Relaxed structures: Sr3InO

In Sr3InO, one In atom in 7 was replaced by Si or Sn. All runs used one cell of 35 atoms, in which the atoms and the lattice relaxed.

Si substituting for In in Sr3InO (Pm-3m), 1 in 7, relaxed in r2SCAN:
{"group": "R-3", "cell": {"a": 19.363, "c": 8.964}, "sites": [["In", "18f", 0.0484, 0.2384, 0.6641], ["O", "3b", 0, 0, 0.5], ["O", "18f", 0.0473, 0.2366, 0.1653], ["Si", "3a", 0, 0, 0], ["Sr", "9e", 0, 0.5, 0], ["Sr", "18f", 0.0233, 0.6181, 0.3366], ["Sr", "18f", 0.0233, 0.1174, 0.3297], ["Sr", "18f", 0.0696, 0.8595, 0.0013]]}

Si substituting for In in Sr3InO (Pm-3m), 1 in 7, relaxed in PBEsol:
{"group": "R-3", "cell": {"a": 19.153, "c": 8.864}, "sites": [["In", "18f", 0.048, 0.2383, 0.6644], ["O", "3b", 0, 0, 0.5], ["O", "18f", 0.0474, 0.2367, 0.1654], ["Si", "3a", 0, 0, 0], ["Sr", "9e", 0, 0.5, 0], ["Sr", "18f", 0.0232, 0.1174, 0.3298], ["Sr", "18f", 0.0233, 0.6179, 0.3368], ["Sr", "18f", 0.0696, 0.8596, 0.0014]]}

Sn substituting for In in Sr3InO (Pm-3m), 1 in 7, relaxed in r2SCAN:
{"group": "R-3", "cell": {"a": 19.426, "c": 8.991}, "sites": [["In", "18f", 0.0484, 0.2386, 0.6646], ["O", "3b", 0, 0, 0.5], ["O", "18f", 0.0475, 0.2374, 0.1658], ["Sn", "3a", 0, 0, 0], ["Sr", "9e", 0, 0.5, 0], ["Sr", "18f", 0.0235, 0.6186, 0.3351], ["Sr", "18f", 0.0236, 0.1184, 0.332], ["Sr", "18f", 0.0706, 0.858, 0.0009]]}

Sn substituting for In in Sr3InO (Pm-3m), 1 in 7, relaxed in PBEsol:
{"group": "R-3", "cell": {"a": 19.213, "c": 8.891}, "sites": [["In", "18f", 0.048, 0.2384, 0.665], ["O", "3b", 0, 0, 0.5], ["O", "18f", 0.0475, 0.2374, 0.166], ["Sn", "3a", 0, 0, 0], ["Sr", "9e", 0, 0.5, 0], ["Sr", "18f", 0.0235, 0.1184, 0.3321], ["Sr", "18f", 0.0235, 0.6186, 0.3351], ["Sr", "18f", 0.0707, 0.858, 0.0008]]}
